Relaxed structures: Mn3Ru2CoAs3

Films of Mn3Ru2CoAs3 with (010) faces were cut to different thicknesses. Each has the bulk's composition, and bare surfaces. Indices refer to the conventional cell of the ordered crystal (Amm2). On the hexagonal axes of the simpler crystal in which Co and Ru aren't told apart, (010) is of the type {10-10}. The in-plane lattice was held at the bulk's, and all atoms relaxed.

Mn3Ru2CoAs3 (Amm2), spin-polarized, relaxed in PBEsol:
{"group": "Amm2", "cell": {"a": 3.585, "b": 11.006, "c": 6.195}, "sites": [["As", "2a", 0, 0, 0.5737], ["As", "4e", 0.5, 0.1621, 0.1005], ["Co", "2b", 0.5, 0, 0.3347], ["Mn", "2a", 0, 0, 0.0043], ["Mn", "4d", 0, 0.2053, 0.3912], ["Ru", "4e", 0.5, 0.1276, 0.7167]]}

The (010) surface of Mn3Ru2CoAs3 (Amm2), 5.5 Å film, spin-polarized, relaxed in r2SCAN:
9
Lattice="3.6491 0 0 0 6.2765 0 0 0 17.5176" pbc="T T F"
Mn 0 0.789 6.696
As 1.825 2.547 6.785
Ru 1.825 4.923 7.34
Co 1.825 1.031 8.759
Mn 0 3.024 8.759
As 0 5.601 8.759
Ru 1.825 4.923 10.178
As 1.825 2.547 10.733
Mn 0 0.789 10.822

The (010) surface of Mn3Ru2CoAs3 (Amm2), 5.5 Å film, spin-polarized, relaxed in PBEsol:
9
Lattice="3.5845 0 0 0 6.1948 0 0 0 17.5176" pbc="T T F"
Mn 0 0.788 6.768
As 1.792 2.498 6.871
Ru 1.792 4.851 7.366
Co 1.792 1.02 8.759
Mn 0 2.99 8.759
As 0 5.551 8.759
Ru 1.792 4.851 10.151
As 1.792 2.498 10.646
Mn 0 0.788 10.75

The (010) surface of Mn3Ru2CoAs3 (Amm2), 11.0 Å film, spin-polarized, relaxed in r2SCAN:
18
Lattice="3.6491 0 0 0 6.2765 0 0 0 23.02" pbc="T T F"
Mn 0 0.78 6.617
As 1.825 2.528 6.705
Ru 1.825 4.917 7.319
Mn 0 3.056 8.582
Co 1.825 1.022 8.724
As 0 5.717 8.726
Ru 1.825 4.933 10.168
As 1.825 2.53 10.511
Mn 0 0.692 10.974
Mn 0 3.831 12.046
As 1.825 5.668 12.509
Ru 1.825 1.795 12.852
As 0 2.579 14.294
Co 1.825 4.16 14.296
Mn 0 6.194 14.438
Ru 1.825 1.779 15.701
As 1.825 5.667 16.315
Mn 0 3.918 16.403

The (010) surface of Mn3Ru2CoAs3 (Amm2), 11.0 Å film, spin-polarized, relaxed in PBEsol:
18
Lattice="3.5845 0 0 0 6.1948 0 0 0 23.02" pbc="T T F"
Mn 0 0.804 6.734
As 1.792 2.51 6.849
Ru 1.792 4.858 7.389
Co 1.792 1.017 8.747
Mn 0 3.036 8.686
As 0 5.656 8.772
Ru 1.792 4.83 10.184
As 1.792 2.459 10.524
Mn 0 0.664 10.996
Mn 0 3.762 12.024
As 1.792 5.556 12.496
Ru 1.792 1.733 12.836
As 0 2.559 14.248
Co 1.792 4.114 14.273
Mn 0 6.133 14.334
Ru 1.792 1.761 15.631
As 1.792 5.607 16.171
Mn 0 3.901 16.286

The (010) surface of Mn3Ru2CoAs3 (Amm2), 16.5 Å film, spin-polarized, relaxed in r2SCAN:
27
Lattice="3.6491 0 0 0 6.2765 0 0 0 28.5224" pbc="T T F"
Mn 0 0.771 6.556
As 1.825 2.523 6.652
Ru 1.825 4.916 7.273
Mn 0 3.045 8.525
Co 1.825 1.02 8.69
As 0 5.715 8.672
Ru 1.825 4.931 10.121
As 1.825 2.529 10.472
Mn 0 0.704 10.917
Mn 0 3.819 11.972
As 1.825 5.667 12.443
Ru 1.825 1.791 12.832
As 0 2.65 14.261
Co 1.825 4.17 14.261
Mn 0 6.253 14.261
Ru 1.825 1.791 15.69
As 1.825 5.667 16.08
Mn 0 3.819 16.551
Mn 0 0.704 17.606
As 1.825 2.529 18.05
Ru 1.825 4.931 18.401
Co 1.825 1.02 19.832
As 0 5.715 19.851
Mn 0 3.045 19.998
Ru 1.825 4.916 21.249
As 1.825 2.523 21.871
Mn 0 0.771 21.967

The (010) surface of Mn3Ru2CoAs3 (Amm2), 16.5 Å film, spin-polarized, relaxed in PBEsol:
27
Lattice="3.5845 0 0 0 6.1948 0 0 0 28.5224" pbc="T T F"
Mn 0 0.82 6.737
As 1.792 2.525 6.852
Ru 1.792 4.877 7.383
Mn 0 3.049 8.688
Co 1.792 1.03 8.753
As 0 5.67 8.773
Ru 1.792 4.837 10.177
As 1.792 2.464 10.54
Mn 0 0.662 11.015
Mn 0 3.757 12.019
As 1.792 5.55 12.489
Ru 1.792 1.73 12.853
As 0 2.615 14.261
Co 1.792 4.092 14.261
Mn 0 6.142 14.261
Ru 1.792 1.73 15.669
As 1.792 5.55 16.034
Mn 0 3.757 16.504
Mn 0 0.662 17.507
As 1.792 2.464 17.982
Ru 1.792 4.837 18.346
As 0 5.67 19.749
Co 1.792 1.03 19.769
Mn 0 3.049 19.835
Ru 1.792 4.877 21.14
As 1.792 2.525 21.67
Mn 0 0.82 21.785

The (010) surface of Mn3Ru2CoAs3 (Amm2), 22.0 Å film, spin-polarized, relaxed in r2SCAN:
36
Lattice="3.6491 0 0 0 6.2765 0 0 0 34.0249" pbc="T T F"
Mn 0 0.768 6.515
As 1.825 2.521 6.61
Ru 1.825 4.915 7.233
Mn 0 3.043 8.483
Co 1.825 1.018 8.648
As 0 5.714 8.632
Ru 1.825 4.93 10.081
As 1.825 2.526 10.43
Mn 0 0.702 10.879
Mn 0 3.817 11.924
As 1.825 5.665 12.404
Ru 1.825 1.789 12.793
As 0 2.655 14.215
Co 1.825 4.17 14.225
Mn 0 6.251 14.218
Ru 1.825 1.788 15.644
As 1.825 5.662 16.041
Mn 0 3.829 16.509
Mn 0 0.691 17.515
As 1.825 2.524 17.984
Ru 1.825 4.926 18.381
Co 1.825 1.032 19.8
Mn 0 3.113 19.806
As 0 5.793 19.809
Ru 1.825 4.927 21.232
As 1.825 2.527 21.621
Mn 0 0.679 22.101
Mn 0 3.84 23.146
As 1.825 5.664 23.595
Ru 1.825 1.792 23.944
As 0 2.576 25.393
Co 1.825 4.157 25.377
Mn 0 6.181 25.542
Ru 1.825 1.777 26.791
As 1.825 5.659 27.414
Mn 0 3.906 27.51

The (010) surface of Mn3Ru2CoAs3 (Amm2), 22.0 Å film, spin-polarized, relaxed in PBEsol:
36
Lattice="3.5845 0 0 0 6.1948 0 0 0 34.0249" pbc="T T F"
Mn 0 0.827 6.737
As 1.792 2.532 6.852
Ru 1.792 4.884 7.383
Mn 0 3.057 8.686
Co 1.792 1.037 8.752
As 0 5.677 8.773
Ru 1.792 4.846 10.178
As 1.792 2.472 10.537
Mn 0 0.671 11.014
Mn 0 3.764 12.018
As 1.792 5.559 12.491
Ru 1.792 1.741 12.85
As 0 2.62 14.265
Co 1.792 4.099 14.266
Mn 0 6.148 14.268
Ru 1.792 1.729 15.662
As 1.792 5.548 16.05
Mn 0 3.748 16.521
Mn 0 0.651 17.503
As 1.792 2.451 17.975
Ru 1.792 4.827 18.363
Co 1.792 1.002 19.759
Mn 0 3.05 19.757
As 0 5.718 19.76
Ru 1.792 4.838 21.174
As 1.792 2.462 21.534
Mn 0 0.666 22.007
Mn 0 3.768 23.011
As 1.792 5.57 23.488
Ru 1.792 1.748 23.847
As 0 2.579 25.252
Co 1.792 4.135 25.273
Mn 0 6.154 25.339
Ru 1.792 1.786 26.642
As 1.792 5.63 27.173
Mn 0 3.925 27.288
